Relaxed structures: Ibam SiSe2(010) on Fm-3m CrN(100)

1 cell of SiSe2(010) on 2 of CrN(100), with [001] along [01-1]; the film is strained by −0.6% and −1.5% in the plane and +2.0% along its normal. The learned potential PET-MAD placed the film on the substrate, for up to three pairs of terminations. DFT then relaxed up to 6 Å on each side of the interface, with the rest of the substrate held and the rest of the film rigid, and the same atoms of each slab alone.

The interface (44 Cr, 44 N, 16 Se and 8 Si atoms), relaxed in r2SCAN+rVV10:
112
Lattice="0 5.7655 0 -5.9706 0 0 0 0 56" pbc="T T F"
N -4.478 0.397 7.596
N -1.493 0.397 7.596
Cr -2.985 1.839 7.596
Cr 0 1.839 7.596
N -4.478 3.28 7.596
N -1.493 3.28 7.596
Cr -2.985 4.721 7.596
Cr 0 4.721 7.596
Cr -4.478 0.502 9.668
Cr -1.493 0.502 9.668
N -2.985 1.943 9.668
N 0 1.943 9.668
Cr -4.478 3.385 9.668
Cr -1.493 3.385 9.668
N -2.985 4.826 9.668
N 0 4.826 9.668
N -4.478 0.606 11.741
N -1.493 0.606 11.741
Cr -2.985 2.048 11.741
Cr 0 2.048 11.741
N -4.478 3.489 11.741
N -1.493 3.489 11.741
Cr -2.985 4.93 11.741
Cr 0 4.93 11.741
Cr -4.478 0.711 13.813
Cr -1.493 0.711 13.813
N -2.985 2.152 13.813
N 0 2.152 13.813
Cr -4.478 3.593 13.813
Cr -1.493 3.593 13.813
N -2.985 5.035 13.813
N 0 5.035 13.813
N -4.478 0.815 15.885
N -1.493 0.815 15.885
Cr -2.985 2.256 15.885
Cr 0 2.256 15.885
N -4.478 3.698 15.885
N -1.493 3.698 15.885
Cr -2.985 5.139 15.885
Cr 0 5.139 15.885
Cr -4.478 0.919 17.958
Cr -1.493 0.919 17.958
N -2.985 2.361 17.958
N 0 2.361 17.958
Cr -4.478 3.802 17.958
Cr -1.493 3.802 17.958
N -2.985 5.244 17.958
N 0 5.244 17.958
N -4.478 1.024 20.03
N -1.493 1.024 20.03
Cr -2.985 2.465 20.03
Cr 0 2.465 20.03
N -4.478 3.906 20.03
N -1.493 3.906 20.03
Cr -2.985 5.348 20.03
Cr 0 5.348 20.03
Cr -4.478 1.128 22.102
Cr -1.493 1.128 22.102
N -2.985 2.57 22.102
N 0 2.57 22.102
Cr -4.478 4.011 22.102
Cr -1.493 4.011 22.102
N -2.985 5.452 22.102
N 0 5.452 22.102
N -1.492 1.232 24.148
N -1.493 4.115 24.148
N -4.479 1.232 24.16
Cr -2.985 2.671 24.172
Cr 0 2.674 24.155
N -4.477 4.114 24.16
Cr -2.986 5.557 24.155
Cr -0.001 5.553 24.172
Cr -4.481 1.347 26.245
Cr -1.491 1.348 26.236
Cr -4.475 4.23 26.245
Cr -1.495 4.231 26.236
N -5.967 2.76 26.253
N -2.987 2.771 26.258
N -2.989 5.643 26.253
N -5.969 5.654 26.258
Cr -3 0.019 28.21
N -1.492 1.443 28.246
Cr -5.956 2.902 28.21
N -1.494 4.326 28.246
Cr -0.024 0.01 28.296
N -4.476 1.442 28.294
Cr -2.962 2.893 28.296
N -4.48 4.325 28.294
Se -0.091 0.015 31.01
Se -2.903 2.898 31.011
Si -1.5 1.453 32.131
Si -1.498 4.34 32.132
Se -2.773 0.014 33.349
Se -0.227 2.895 33.346
Se -3.21 2.886 35.753
Se -5.752 5.747 35.755
Si -4.481 1.434 36.966
Si -4.481 4.316 36.986
Se -3.213 0.005 38.201
Se -5.749 2.864 38.201
Se -0.225 0.004 40.672
Se -2.767 2.864 40.674
Si -1.495 1.433 41.905
Si -1.496 4.317 41.885
Se -0.228 2.888 43.119
Se -2.764 5.747 43.12
Se -3.212 2.868 45.614
Se -5.751 5.75 45.61
Si -4.488 1.429 46.833
Si -4.482 4.31 46.834
Se -5.741 2.87 48.064
Se -3.228 5.753 48.061

The strained slab of Ibam SiSe2(010) alone (16 Se and 8 Si atoms), relaxed in r2SCAN+rVV10:
24
Lattice="0 5.7655 0 -5.9706 0 0 0 0 30.72" pbc="T T F"
Se -2.757 2.871 6.733
Se -0.249 5.754 6.731
Si -1.503 1.429 7.965
Si -1.501 4.311 7.965
Se -0.23 2.87 9.184
Se -2.769 5.752 9.188
Se -3.215 2.887 11.678
Se -5.757 5.748 11.68
Si -4.486 1.435 12.891
Si -4.485 4.317 12.911
Se -3.218 0.006 14.125
Se -5.754 2.866 14.126
Se -0.229 0.005 16.596
Se -2.771 2.865 16.599
Si -1.5 1.434 17.83
Si -1.5 4.318 17.809
Se -0.232 2.889 19.044
Se -2.768 5.748 19.045
Se -3.217 2.869 21.539
Se -5.755 5.751 21.534
Si -4.492 1.43 22.758
Si -4.487 4.311 22.759
Se -5.745 2.872 23.989
Se -3.232 5.755 23.986
